Relaxed crystal structures

Ag5Au2 (C2/c), relaxed in r2SCAN:
{"group": "C2/c", "cell": {"a": 12.872, "b": 5.018, "c": 7.543, "beta": 92.72}, "sites": [["Ag", "4e", 0, 0.1673, 0.25], ["Ag", "8f", 0.1426, 0.1672, 0.9644], ["Ag", "8f", 0.215, 0.3348, 0.3222], ["Au", "8f", 0.0726, 0.333, 0.6078]]}

MoAg40Au15 (P1), relaxed in r2SCAN:
{"group": "P1", "cell": {"a": 9.041, "b": 13.846, "c": 9.04, "alpha": 80.51, "beta": 67.68, "gamma": 103.78}, "sites": [["Ag", "1a", 0.7913, 0, 0.9587], ["Ag", "1a", 0.2071, -0.0005, 0.0416], ["Ag", "1a", 0.3625, 0.3563, 0.6715], ["Ag", "1a", 0.6359, 0.142, 0.3292], ["Ag", "1a", 0.7184, 0.1418, 0.7453], ["Ag", "1a", 0.2759, 0.3564, 0.258], ["Ag", "1a", 0.5625, 0.2844, 0.1142], ["Ag", "1a", 0.4359, 0.2159, 0.886], ["Ag", "1a", 0.8488, 0.2143, 0.9728], ["Ag", "1a", 0.1481, 0.2842, 0.0294], ["Ag", "1a", 0.2911, 0.0001, 0.458], ["Ag", "1a", 0.7078, -0.0005, 0.5426], ["Ag", "1a", 0.8611, 0.3564, 0.1742], ["Ag", "1a", 0.1359, 0.1424, 0.8279], ["Ag", "1a", 0.2197, 0.1428, 0.2433], ["Ag", "1a", 0.7785, 0.3577, 0.7578], ["Ag", "1a", 0.0615, 0.2842, 0.6158], ["Ag", "1a", 0.9337, 0.2144, 0.387], ["Ag", "1a", 0.3503, 0.2144, 0.4706], ["Ag", "1a", 0.6472, 0.2849, 0.5309], ["Ag", "1a", 0.7935, 0.4999, 0.958], ["Ag", "1a", 0.2023, 0.4998, 0.0456], ["Ag", "1a", 0.3632, 0.8568, 0.6723], ["Ag", "1a", 0.6346, 0.6427, 0.3278], ["Ag", "1a", 0.7248, 0.6448, 0.7411], ["Ag", "1a", 0.2792, 0.8575, 0.2549], ["Ag", "1a", 0.5633, 0.7848, 0.1139], ["Ag", "1a", 0.4369, 0.7146, 0.8856], ["Ag", "1a", 0.8505, 0.7149, 0.9712], ["Ag", "1a", 0.1491, 0.7841, 0.0282], ["Ag", "1a", 0.2911, 0.4998, 0.4585], ["Ag", "1a", 0.7083, 0.5002, 0.5395], ["Ag", "1a", 0.8624, 0.8568, 0.1724], ["Ag", "1a", 0.1384, 0.6427, 0.8257], ["Ag", "1a", 0.2205, 0.6424, 0.2448], ["Ag", "1a", 0.7803, 0.8583, 0.7559], ["Ag", "1a", 0.0652, 0.7858, 0.6133], ["Ag", "1a", 0.9371, 0.7156, 0.3848], ["Ag", "1a", 0.35, 0.7148, 0.4704], ["Ag", "1a", 0.6489, 0.7851, 0.5285], ["Mo", "1a", 0.4908, 0.4321, 0.8994], ["Au", "1a", 0.5055, 0.0716, 0.1013], ["Au", "1a", 0.4222, 0.0719, 0.6848], ["Au", "1a", 0.5752, 0.4268, 0.3149], ["Au", "1a", 0.9908, 0.4268, 0.4016], ["Au", "1a", 0.0068, 0.073, 0.6005], ["Au", "1a", 0.9216, 0.0718, 0.1853], ["Au", "1a", 0.0771, 0.4266, 0.8165], ["Au", "1a", 0.4922, 0.9267, 0.8995], ["Au", "1a", 0.5068, 0.5708, 0.0975], ["Au", "1a", 0.4244, 0.5713, 0.6864], ["Au", "1a", 0.5751, 0.927, 0.3166], ["Au", "1a", 0.9926, 0.9276, 0.3991], ["Au", "1a", 0.0066, 0.5722, 0.6009], ["Au", "1a", 0.9219, 0.5731, 0.1844], ["Au", "1a", 0.0766, 0.9273, 0.8158]]}

Ag40Au15Al (P1), relaxed in r2SCAN:
{"group": "P1", "cell": {"a": 9.027, "b": 13.819, "c": 9.031, "alpha": 80.57, "beta": 67.62, "gamma": 103.74}, "sites": [["Ag", "1a", 0.7913, 0, 0.9587], ["Ag", "1a", 0.2085, 0.0007, 0.0415], ["Ag", "1a", 0.3649, 0.3578, 0.6736], ["Ag", "1a", 0.6355, 0.143, 0.3272], ["Ag", "1a", 0.7196, 0.1432, 0.7451], ["Ag", "1a", 0.2794, 0.3571, 0.2533], ["Ag", "1a", 0.5615, 0.2873, 0.1116], ["Ag", "1a", 0.4376, 0.2192, 0.8866], ["Ag", "1a", 0.85, 0.2159, 0.9713], ["Ag", "1a", 0.1533, 0.2872, 0.0276], ["Ag", "1a", 0.2917, 0.0003, 0.4587], ["Ag", "1a", 0.7079, 0.0003, 0.5415], ["Ag", "1a", 0.862, 0.3569, 0.1729], ["Ag", "1a", 0.1367, 0.1435, 0.8279], ["Ag", "1a", 0.2191, 0.142, 0.2452], ["Ag", "1a", 0.7751, 0.3595, 0.7579], ["Ag", "1a", 0.0629, 0.2856, 0.6144], ["Ag", "1a", 0.9356, 0.2149, 0.3861], ["Ag", "1a", 0.3502, 0.2155, 0.4714], ["Ag", "1a", 0.6489, 0.2844, 0.5289], ["Ag", "1a", 0.791, 0.4991, 0.9566], ["Ag", "1a", 0.2049, 0.4991, 0.0435], ["Ag", "1a", 0.3637, 0.8577, 0.672], ["Ag", "1a", 0.6351, 0.6416, 0.3274], ["Ag", "1a", 0.7243, 0.6433, 0.741], ["Ag", "1a", 0.2804, 0.8575, 0.2555], ["Ag", "1a", 0.5631, 0.7831, 0.1142], ["Ag", "1a", 0.4369, 0.7156, 0.8847], ["Ag", "1a", 0.8503, 0.7148, 0.9711], ["Ag", "1a", 0.1494, 0.785, 0.0282], ["Ag", "1a", 0.2933, 0.5001, 0.457], ["Ag", "1a", 0.708, 0.4995, 0.5437], ["Ag", "1a", 0.8629, 0.8573, 0.1721], ["Ag", "1a", 0.1377, 0.6426, 0.8266], ["Ag", "1a", 0.2217, 0.6424, 0.2432], ["Ag", "1a", 0.7801, 0.8577, 0.7553], ["Ag", "1a", 0.0651, 0.7856, 0.6132], ["Ag", "1a", 0.9373, 0.7153, 0.384], ["Ag", "1a", 0.3526, 0.7142, 0.4722], ["Ag", "1a", 0.6491, 0.7844, 0.5282], ["Al", "1a", 0.4905, 0.4348, 0.8991], ["Au", "1a", 0.5065, 0.0732, 0.1005], ["Au", "1a", 0.4231, 0.0734, 0.6854], ["Au", "1a", 0.5764, 0.4271, 0.3163], ["Au", "1a", 0.9921, 0.4272, 0.4005], ["Au", "1a", 0.0063, 0.0729, 0.6015], ["Au", "1a", 0.9231, 0.0736, 0.1837], ["Au", "1a", 0.0762, 0.4272, 0.8151], ["Au", "1a", 0.4933, 0.9275, 0.8997], ["Au", "1a", 0.5062, 0.5677, 0.0931], ["Au", "1a", 0.4257, 0.5681, 0.6918], ["Au", "1a", 0.5764, 0.9274, 0.3154], ["Au", "1a", 0.9927, 0.9275, 0.399], ["Au", "1a", 0.0102, 0.5734, 0.5985], ["Au", "1a", 0.9224, 0.5726, 0.1842], ["Au", "1a", 0.077, 0.9277, 0.8158]]}

Ag40Au15Al (P1), relaxed in PBEsol:
{"group": "P1", "cell": {"a": 8.926, "b": 13.664, "c": 8.915, "alpha": 80.55, "beta": 67.6, "gamma": 103.79}, "sites": [["Ag", "1a", 0.7913, 0, 0.9587], ["Ag", "1a", 0.2079, 0.0004, 0.0422], ["Ag", "1a", 0.3645, 0.3577, 0.6736], ["Ag", "1a", 0.6357, 0.1429, 0.3277], ["Ag", "1a", 0.7197, 0.1433, 0.7449], ["Ag", "1a", 0.2797, 0.3569, 0.254], ["Ag", "1a", 0.5623, 0.287, 0.112], ["Ag", "1a", 0.4368, 0.2184, 0.8871], ["Ag", "1a", 0.8501, 0.2154, 0.9715], ["Ag", "1a", 0.1523, 0.287, 0.0283], ["Ag", "1a", 0.2915, 0.0003, 0.4587], ["Ag", "1a", 0.7075, 0.0001, 0.5423], ["Ag", "1a", 0.8621, 0.3569, 0.1729], ["Ag", "1a", 0.1367, 0.1435, 0.8283], ["Ag", "1a", 0.2192, 0.1424, 0.245], ["Ag", "1a", 0.776, 0.3587, 0.7578], ["Ag", "1a", 0.0635, 0.2855, 0.6144], ["Ag", "1a", 0.9351, 0.2148, 0.3865], ["Ag", "1a", 0.3504, 0.215, 0.4715], ["Ag", "1a", 0.6486, 0.2847, 0.5293], ["Ag", "1a", 0.7906, 0.4992, 0.957], ["Ag", "1a", 0.206, 0.4991, 0.0433], ["Ag", "1a", 0.3631, 0.8574, 0.6725], ["Ag", "1a", 0.6352, 0.6418, 0.3283], ["Ag", "1a", 0.7224, 0.643, 0.7421], ["Ag", "1a", 0.2797, 0.8571, 0.2563], ["Ag", "1a", 0.5633, 0.7836, 0.1144], ["Ag", "1a", 0.4359, 0.7152, 0.8857], ["Ag", "1a", 0.85, 0.7143, 0.9715], ["Ag", "1a", 0.1487, 0.7851, 0.029], ["Ag", "1a", 0.2926, 0.5001, 0.4575], ["Ag", "1a", 0.7076, 0.4992, 0.5443], ["Ag", "1a", 0.8625, 0.8571, 0.1725], ["Ag", "1a", 0.1373, 0.6427, 0.8273], ["Ag", "1a", 0.221, 0.6426, 0.2437], ["Ag", "1a", 0.7795, 0.8573, 0.7562], ["Ag", "1a", 0.0647, 0.7855, 0.6138], ["Ag", "1a", 0.9361, 0.715, 0.3851], ["Ag", "1a", 0.3518, 0.7142, 0.4721], ["Ag", "1a", 0.6485, 0.7848, 0.5289], ["Al", "1a", 0.4912, 0.4332, 0.8993], ["Au", "1a", 0.5063, 0.0727, 0.1008], ["Au", "1a", 0.4226, 0.0728, 0.686], ["Au", "1a", 0.5766, 0.4276, 0.316], ["Au", "1a", 0.9926, 0.4275, 0.4001], ["Au", "1a", 0.0061, 0.0725, 0.6016], ["Au", "1a", 0.9226, 0.0728, 0.1846], ["Au", "1a", 0.0765, 0.4275, 0.8153], ["Au", "1a", 0.4929, 0.9277, 0.9001], ["Au", "1a", 0.5057, 0.5684, 0.0953], ["Au", "1a", 0.4246, 0.5685, 0.6908], ["Au", "1a", 0.5764, 0.9276, 0.3155], ["Au", "1a", 0.9925, 0.9276, 0.3996], ["Au", "1a", 0.0087, 0.5729, 0.5997], ["Au", "1a", 0.9221, 0.5722, 0.1849], ["Au", "1a", 0.0768, 0.9279, 0.8158]]}

Ag40Au15Hg (P1), relaxed in r2SCAN:
{"group": "P1", "cell": {"a": 9.051, "b": 13.876, "c": 9.038, "alpha": 80.54, "beta": 67.6, "gamma": 103.84}, "sites": [["Ag", "1a", 0.7913, 0, 0.9587], ["Ag", "1a", 0.2073, -0.0006, 0.0426], ["Ag", "1a", 0.3615, 0.3569, 0.6704], ["Ag", "1a", 0.6367, 0.1416, 0.3292], ["Ag", "1a", 0.7196, 0.1422, 0.7447], ["Ag", "1a", 0.2768, 0.3566, 0.2601], ["Ag", "1a", 0.5639, 0.2831, 0.1171], ["Ag", "1a", 0.4353, 0.2131, 0.8864], ["Ag", "1a", 0.85, 0.2145, 0.9724], ["Ag", "1a", 0.1457, 0.2836, 0.0306], ["Ag", "1a", 0.2912, 0, 0.4586], ["Ag", "1a", 0.7079, -0.0004, 0.5425], ["Ag", "1a", 0.8622, 0.3573, 0.1737], ["Ag", "1a", 0.1363, 0.1421, 0.8284], ["Ag", "1a", 0.2196, 0.1426, 0.2445], ["Ag", "1a", 0.7819, 0.3566, 0.7557], ["Ag", "1a", 0.0627, 0.2839, 0.6159], ["Ag", "1a", 0.9351, 0.2148, 0.387], ["Ag", "1a", 0.3505, 0.2142, 0.472], ["Ag", "1a", 0.648, 0.2849, 0.5297], ["Ag", "1a", 0.7941, 0.5008, 0.9589], ["Ag", "1a", 0.2052, 0.5006, 0.0439], ["Ag", "1a", 0.363, 0.8576, 0.6725], ["Ag", "1a", 0.6363, 0.6431, 0.3277], ["Ag", "1a", 0.7216, 0.6447, 0.7428], ["Ag", "1a", 0.2793, 0.8577, 0.2559], ["Ag", "1a", 0.5632, 0.7855, 0.1143], ["Ag", "1a", 0.4361, 0.7152, 0.8859], ["Ag", "1a", 0.8506, 0.7156, 0.9713], ["Ag", "1a", 0.1489, 0.7851, 0.0286], ["Ag", "1a", 0.2903, 0.5005, 0.4589], ["Ag", "1a", 0.7095, 0.5008, 0.5386], ["Ag", "1a", 0.8627, 0.8576, 0.1724], ["Ag", "1a", 0.1372, 0.6433, 0.8269], ["Ag", "1a", 0.2191, 0.643, 0.2449], ["Ag", "1a", 0.7795, 0.8579, 0.7564], ["Ag", "1a", 0.0637, 0.7853, 0.6143], ["Ag", "1a", 0.9363, 0.7158, 0.3853], ["Ag", "1a", 0.3501, 0.7158, 0.4705], ["Ag", "1a", 0.6487, 0.7854, 0.5285], ["Hg", "1a", 0.4927, 0.4272, 0.9], ["Au", "1a", 0.5064, 0.0722, 0.1014], ["Au", "1a", 0.4228, 0.0721, 0.6847], ["Au", "1a", 0.5758, 0.4275, 0.315], ["Au", "1a", 0.9922, 0.4272, 0.4003], ["Au", "1a", 0.0065, 0.0725, 0.6011], ["Au", "1a", 0.9226, 0.072, 0.1853], ["Au", "1a", 0.0772, 0.4272, 0.8165], ["Au", "1a", 0.4925, 0.9273, 0.8998], ["Au", "1a", 0.5062, 0.5739, 0.1023], ["Au", "1a", 0.4228, 0.5739, 0.6828], ["Au", "1a", 0.5762, 0.9274, 0.316], ["Au", "1a", 0.9925, 0.9273, 0.4001], ["Au", "1a", 0.0055, 0.5727, 0.6016], ["Au", "1a", 0.9228, 0.5735, 0.1841], ["Au", "1a", 0.0764, 0.9274, 0.8158]]}

LiAg40Au15 (P1), relaxed in r2SCAN:
{"group": "P1", "cell": {"a": 9.024, "b": 13.833, "c": 9.03, "alpha": 80.51, "beta": 67.63, "gamma": 103.81}, "sites": [["Ag", "1a", 0.7913, 0, 0.9587], ["Ag", "1a", 0.2076, -0.0004, 0.0417], ["Ag", "1a", 0.3647, 0.3578, 0.6734], ["Ag", "1a", 0.6364, 0.1422, 0.3287], ["Ag", "1a", 0.719, 0.1423, 0.7449], ["Ag", "1a", 0.2797, 0.3572, 0.2537], ["Ag", "1a", 0.5628, 0.2856, 0.1124], ["Ag", "1a", 0.4372, 0.2172, 0.8869], ["Ag", "1a", 0.8494, 0.2149, 0.972], ["Ag", "1a", 0.1506, 0.2855, 0.0287], ["Ag", "1a", 0.2908, -0.0002, 0.4585], ["Ag", "1a", 0.7079, -0.0005, 0.5423], ["Ag", "1a", 0.8622, 0.3568, 0.1735], ["Ag", "1a", 0.1373, 0.1432, 0.8277], ["Ag", "1a", 0.2205, 0.1434, 0.2428], ["Ag", "1a", 0.778, 0.3579, 0.7572], ["Ag", "1a", 0.0629, 0.2844, 0.615], ["Ag", "1a", 0.9354, 0.2148, 0.3862], ["Ag", "1a", 0.3508, 0.2149, 0.4706], ["Ag", "1a", 0.6474, 0.2851, 0.5311], ["Ag", "1a", 0.7905, 0.4985, 0.9579], ["Ag", "1a", 0.2084, 0.499, 0.0423], ["Ag", "1a", 0.3626, 0.8565, 0.6731], ["Ag", "1a", 0.6352, 0.6418, 0.3289], ["Ag", "1a", 0.719, 0.6411, 0.7442], ["Ag", "1a", 0.279, 0.8571, 0.2555], ["Ag", "1a", 0.5631, 0.7842, 0.1142], ["Ag", "1a", 0.4363, 0.7134, 0.8865], ["Ag", "1a", 0.8494, 0.714, 0.9714], ["Ag", "1a", 0.1486, 0.784, 0.0289], ["Ag", "1a", 0.2907, 0.4994, 0.4589], ["Ag", "1a", 0.7065, 0.4989, 0.5428], ["Ag", "1a", 0.862, 0.8564, 0.173], ["Ag", "1a", 0.1375, 0.642, 0.8268], ["Ag", "1a", 0.2196, 0.6417, 0.245], ["Ag", "1a", 0.7795, 0.8573, 0.7562], ["Ag", "1a", 0.0634, 0.7845, 0.6145], ["Ag", "1a", 0.9359, 0.7147, 0.3864], ["Ag", "1a", 0.3493, 0.7143, 0.4708], ["Ag", "1a", 0.6479, 0.7841, 0.5295], ["Li", "1a", 0.4917, 0.4333, 0.8989], ["Au", "1a", 0.506, 0.0721, 0.1014], ["Au", "1a", 0.4225, 0.0723, 0.6847], ["Au", "1a", 0.5756, 0.427, 0.3136], ["Au", "1a", 0.9921, 0.4269, 0.3998], ["Au", "1a", 0.0068, 0.0727, 0.6007], ["Au", "1a", 0.9224, 0.0721, 0.1846], ["Au", "1a", 0.0785, 0.4265, 0.8168], ["Au", "1a", 0.4923, 0.9266, 0.8995], ["Au", "1a", 0.5058, 0.5696, 0.0985], ["Au", "1a", 0.4241, 0.5697, 0.6876], ["Au", "1a", 0.5754, 0.9266, 0.3168], ["Au", "1a", 0.9925, 0.9273, 0.3995], ["Au", "1a", 0.004, 0.5711, 0.6029], ["Au", "1a", 0.9224, 0.5726, 0.1842], ["Au", "1a", 0.076, 0.9269, 0.8163]]}

PdAg40Au15 (P1), relaxed in r2SCAN:
{"group": "P1", "cell": {"a": 9.035, "b": 13.837, "c": 9.018, "alpha": 80.5, "beta": 67.59, "gamma": 103.8}, "sites": [["Ag", "1a", 0.7913, 0, 0.9587], ["Ag", "1a", 0.2087, -0.0001, 0.0414], ["Ag", "1a", 0.3642, 0.3578, 0.6743], ["Ag", "1a", 0.6364, 0.1428, 0.3276], ["Ag", "1a", 0.7195, 0.1426, 0.7445], ["Ag", "1a", 0.2813, 0.3576, 0.2532], ["Ag", "1a", 0.563, 0.2859, 0.1125], ["Ag", "1a", 0.4366, 0.2169, 0.886], ["Ag", "1a", 0.8508, 0.2151, 0.9714], ["Ag", "1a", 0.1513, 0.2859, 0.0279], ["Ag", "1a", 0.2911, -0.0001, 0.4587], ["Ag", "1a", 0.7084, -0.0001, 0.5417], ["Ag", "1a", 0.8628, 0.3574, 0.1724], ["Ag", "1a", 0.1371, 0.1429, 0.8276], ["Ag", "1a", 0.2202, 0.1429, 0.2438], ["Ag", "1a", 0.7776, 0.3578, 0.7572], ["Ag", "1a", 0.0637, 0.285, 0.614], ["Ag", "1a", 0.9361, 0.2152, 0.3856], ["Ag", "1a", 0.3509, 0.2154, 0.471], ["Ag", "1a", 0.6486, 0.285, 0.5294], ["Ag", "1a", 0.7893, 0.4991, 0.9583], ["Ag", "1a", 0.2098, 0.499, 0.0411], ["Ag", "1a", 0.3628, 0.857, 0.6729], ["Ag", "1a", 0.6364, 0.6418, 0.3282], ["Ag", "1a", 0.7187, 0.6409, 0.7454], ["Ag", "1a", 0.2798, 0.8569, 0.2561], ["Ag", "1a", 0.5637, 0.7842, 0.1147], ["Ag", "1a", 0.4361, 0.7145, 0.8862], ["Ag", "1a", 0.8506, 0.7143, 0.9717], ["Ag", "1a", 0.1486, 0.7844, 0.0291], ["Ag", "1a", 0.2917, 0.4995, 0.4587], ["Ag", "1a", 0.7069, 0.4991, 0.544], ["Ag", "1a", 0.8628, 0.857, 0.1729], ["Ag", "1a", 0.1366, 0.6416, 0.8282], ["Ag", "1a", 0.2203, 0.6421, 0.2443], ["Ag", "1a", 0.78, 0.8569, 0.7559], ["Ag", "1a", 0.0635, 0.7843, 0.6147], ["Ag", "1a", 0.9358, 0.7146, 0.3865], ["Ag", "1a", 0.3508, 0.7141, 0.4722], ["Ag", "1a", 0.6487, 0.7844, 0.5294], ["Pd", "1a", 0.4928, 0.4285, 0.8994], ["Au", "1a", 0.5064, 0.0727, 0.1009], ["Au", "1a", 0.4234, 0.0725, 0.6845], ["Au", "1a", 0.576, 0.427, 0.3161], ["Au", "1a", 0.9929, 0.4271, 0.3997], ["Au", "1a", 0.0068, 0.0728, 0.6008], ["Au", "1a", 0.9236, 0.0727, 0.1842], ["Au", "1a", 0.076, 0.4271, 0.8161], ["Au", "1a", 0.4931, 0.9269, 0.8995], ["Au", "1a", 0.5066, 0.571, 0.0994], ["Au", "1a", 0.4241, 0.571, 0.6865], ["Au", "1a", 0.5759, 0.927, 0.3164], ["Au", "1a", 0.9932, 0.9272, 0.3992], ["Au", "1a", 0.0064, 0.5721, 0.601], ["Au", "1a", 0.9236, 0.572, 0.1847], ["Au", "1a", 0.0759, 0.9272, 0.8162]]}

NiAg40Au15 (P1), relaxed in r2SCAN:
{"group": "P1", "cell": {"a": 9.017, "b": 13.805, "c": 9.014, "alpha": 80.48, "beta": 67.66, "gamma": 103.78}, "sites": [["Ag", "1a", 0.7913, 0, 0.9587], ["Ag", "1a", 0.209, 0.0006, 0.0409], ["Ag", "1a", 0.3664, 0.3585, 0.6761], ["Ag", "1a", 0.6357, 0.1435, 0.3266], ["Ag", "1a", 0.7195, 0.1432, 0.7445], ["Ag", "1a", 0.2832, 0.3581, 0.2486], ["Ag", "1a", 0.5615, 0.2885, 0.1093], ["Ag", "1a", 0.4379, 0.2203, 0.8861], ["Ag", "1a", 0.8503, 0.2159, 0.9708], ["Ag", "1a", 0.1558, 0.2878, 0.0261], ["Ag", "1a", 0.2914, -0.0001, 0.4587], ["Ag", "1a", 0.7083, 0.0001, 0.5414], ["Ag", "1a", 0.8635, 0.3573, 0.1713], ["Ag", "1a", 0.1373, 0.1438, 0.8272], ["Ag", "1a", 0.22, 0.1426, 0.2441], ["Ag", "1a", 0.7736, 0.3594, 0.7585], ["Ag", "1a", 0.0634, 0.2857, 0.6133], ["Ag", "1a", 0.9368, 0.2153, 0.3845], ["Ag", "1a", 0.3506, 0.2162, 0.4703], ["Ag", "1a", 0.6494, 0.2848, 0.5288], ["Ag", "1a", 0.7875, 0.4981, 0.9568], ["Ag", "1a", 0.2112, 0.4982, 0.0401], ["Ag", "1a", 0.3631, 0.8568, 0.6727], ["Ag", "1a", 0.6356, 0.6409, 0.3285], ["Ag", "1a", 0.719, 0.639, 0.7452], ["Ag", "1a", 0.28, 0.8567, 0.2559], ["Ag", "1a", 0.5637, 0.7831, 0.1147], ["Ag", "1a", 0.4368, 0.7146, 0.8857], ["Ag", "1a", 0.8501, 0.7135, 0.9717], ["Ag", "1a", 0.1488, 0.7841, 0.0291], ["Ag", "1a", 0.2935, 0.499, 0.4576], ["Ag", "1a", 0.7054, 0.4981, 0.5475], ["Ag", "1a", 0.8628, 0.8566, 0.1729], ["Ag", "1a", 0.1371, 0.6411, 0.8281], ["Ag", "1a", 0.2221, 0.6415, 0.2433], ["Ag", "1a", 0.7801, 0.8567, 0.7557], ["Ag", "1a", 0.0636, 0.7842, 0.6146], ["Ag", "1a", 0.9364, 0.714, 0.386], ["Ag", "1a", 0.3517, 0.7133, 0.4728], ["Ag", "1a", 0.6488, 0.7835, 0.5297], ["Ni", "1a", 0.4911, 0.432, 0.8988], ["Au", "1a", 0.5065, 0.0732, 0.1004], ["Au", "1a", 0.4231, 0.0732, 0.6847], ["Au", "1a", 0.577, 0.4268, 0.3164], ["Au", "1a", 0.993, 0.4271, 0.3994], ["Au", "1a", 0.0068, 0.073, 0.601], ["Au", "1a", 0.9235, 0.0735, 0.1834], ["Au", "1a", 0.0759, 0.4269, 0.815], ["Au", "1a", 0.4932, 0.927, 0.8994], ["Au", "1a", 0.5069, 0.5678, 0.0948], ["Au", "1a", 0.4253, 0.5678, 0.6915], ["Au", "1a", 0.5761, 0.9268, 0.3163], ["Au", "1a", 0.993, 0.9271, 0.3988], ["Au", "1a", 0.0088, 0.5721, 0.5995], ["Au", "1a", 0.9234, 0.5715, 0.1846], ["Au", "1a", 0.0762, 0.9271, 0.8163]]}

PtAg40Au15 (P1), relaxed in r2SCAN:
{"group": "P1", "cell": {"a": 9.038, "b": 13.834, "c": 9.017, "alpha": 80.51, "beta": 67.59, "gamma": 103.79}, "sites": [["Ag", "1a", 0.7913, 0, 0.9587], ["Ag", "1a", 0.2092, 0.0003, 0.0412], ["Ag", "1a", 0.364, 0.3578, 0.6744], ["Ag", "1a", 0.6362, 0.1431, 0.327], ["Ag", "1a", 0.7197, 0.1429, 0.7445], ["Ag", "1a", 0.2815, 0.3577, 0.253], ["Ag", "1a", 0.5629, 0.2862, 0.1123], ["Ag", "1a", 0.4365, 0.2173, 0.8857], ["Ag", "1a", 0.8512, 0.2153, 0.9711], ["Ag", "1a", 0.1516, 0.286, 0.0276], ["Ag", "1a", 0.2914, 0, 0.4588], ["Ag", "1a", 0.7085, 0.0001, 0.5414], ["Ag", "1a", 0.8631, 0.3575, 0.1719], ["Ag", "1a", 0.137, 0.1429, 0.8275], ["Ag", "1a", 0.2198, 0.1424, 0.2446], ["Ag", "1a", 0.7771, 0.358, 0.7571], ["Ag", "1a", 0.0639, 0.2854, 0.6136], ["Ag", "1a", 0.9363, 0.2152, 0.3853], ["Ag", "1a", 0.3509, 0.2157, 0.471], ["Ag", "1a", 0.6493, 0.2848, 0.5285], ["Ag", "1a", 0.7893, 0.4994, 0.9582], ["Ag", "1a", 0.2094, 0.4992, 0.041], ["Ag", "1a", 0.363, 0.8573, 0.6726], ["Ag", "1a", 0.6366, 0.6418, 0.3277], ["Ag", "1a", 0.7198, 0.6413, 0.745], ["Ag", "1a", 0.2802, 0.857, 0.2562], ["Ag", "1a", 0.5639, 0.784, 0.1147], ["Ag", "1a", 0.4362, 0.7153, 0.8858], ["Ag", "1a", 0.8511, 0.7145, 0.9717], ["Ag", "1a", 0.1489, 0.7846, 0.029], ["Ag", "1a", 0.2925, 0.4996, 0.4582], ["Ag", "1a", 0.7075, 0.4993, 0.5441], ["Ag", "1a", 0.8632, 0.8573, 0.1727], ["Ag", "1a", 0.1367, 0.6416, 0.8283], ["Ag", "1a", 0.2211, 0.6423, 0.2437], ["Ag", "1a", 0.7803, 0.857, 0.7557], ["Ag", "1a", 0.0639, 0.7845, 0.6145], ["Ag", "1a", 0.9362, 0.7147, 0.386], ["Ag", "1a", 0.3518, 0.7141, 0.4726], ["Ag", "1a", 0.6491, 0.7845, 0.5292], ["Pt", "1a", 0.4927, 0.4287, 0.8992], ["Au", "1a", 0.5066, 0.0729, 0.1007], ["Au", "1a", 0.4237, 0.0728, 0.6845], ["Au", "1a", 0.5765, 0.4271, 0.3171], ["Au", "1a", 0.9931, 0.4272, 0.3997], ["Au", "1a", 0.0068, 0.0729, 0.6009], ["Au", "1a", 0.9238, 0.0731, 0.1839], ["Au", "1a", 0.075, 0.4273, 0.8155], ["Au", "1a", 0.4935, 0.9271, 0.8994], ["Au", "1a", 0.507, 0.5711, 0.0986], ["Au", "1a", 0.4244, 0.5711, 0.6867], ["Au", "1a", 0.5762, 0.9272, 0.3161], ["Au", "1a", 0.9933, 0.9272, 0.399], ["Au", "1a", 0.0084, 0.5728, 0.5996], ["Au", "1a", 0.9238, 0.5718, 0.1847], ["Au", "1a", 0.0762, 0.9273, 0.8162]]}
